Relaxed surfaces of ZnSc3N2 (P63/mmc)

Miller indices refer to the conventional cell with roughly a = 3.2 Å, c = 19.5 Å. A slab's termination, or an adsorbate's site, needn't be the most stable one. Unless it was free, the lattice is the bulk crystal's, which may come from another functional.

A (0001) slab with N2Sc3 beyond the crystal's formula (N6Sc9Zn2, net moment 2.5 μB), relaxed in r2SCAN:
17
Lattice="3.1924 0 0 -1.5962 2.7647 0 0 0 39.393" pbc="T T F"
Sc 1.596 0.922 7.495
N 0 1.843 8.621
Sc 0 0 9.994
N 1.596 0.922 11.297
Sc 0 1.843 12.502
Zn 0 0 14.835
Sc 0 1.843 17.173
N 1.596 0.922 18.366
Sc 0 0 19.697
N 0 1.843 21.027
Sc 1.596 0.922 22.221
Zn 0 0 24.558
Sc 1.596 0.922 26.891
N 0 1.843 28.096
Sc 0 0 29.399
N 1.596 0.922 30.772
Sc 0 1.843 31.898

A (0001) slab with Sc beyond the crystal's formula (N4Sc7Zn2, net moment 2.7 μB), relaxed in r2SCAN:
13
Lattice="3.1924 0 0 -1.5962 2.7647 0 0 0 34.3434" pbc="T T F"
Sc 0 0 7.574
N 0 1.843 8.742
Sc 1.596 0.922 10.038
Zn 0 0 12.322
Sc 1.596 0.922 14.652
N 0 1.843 15.84
Sc 0 0 17.172
N 1.596 0.922 18.504
Sc 0 1.843 19.691
Zn 0 0 22.022
Sc 0 1.843 24.305
N 1.596 0.922 25.602
Sc 0 0 26.769

A (0001) slab with Zn beyond the crystal's formula (N4Sc6Zn3, net moment 1.5 μB), relaxed in r2SCAN:
13
Lattice="3.1924 0 0 -1.5962 2.7647 0 0 0 34.3434" pbc="T T F"
Zn 0 0 7.577
Sc 1.596 0.922 9.802
N 0 1.843 10.976
Sc 0 0 12.313
N 1.596 0.922 13.639
Sc 0 1.843 14.834
Zn 0 0 17.172
Sc 0 1.843 19.509
N 1.596 0.922 20.705
Sc 0 0 22.031
N 0 1.843 23.367
Sc 1.596 0.922 24.542
Zn 0 0 26.766
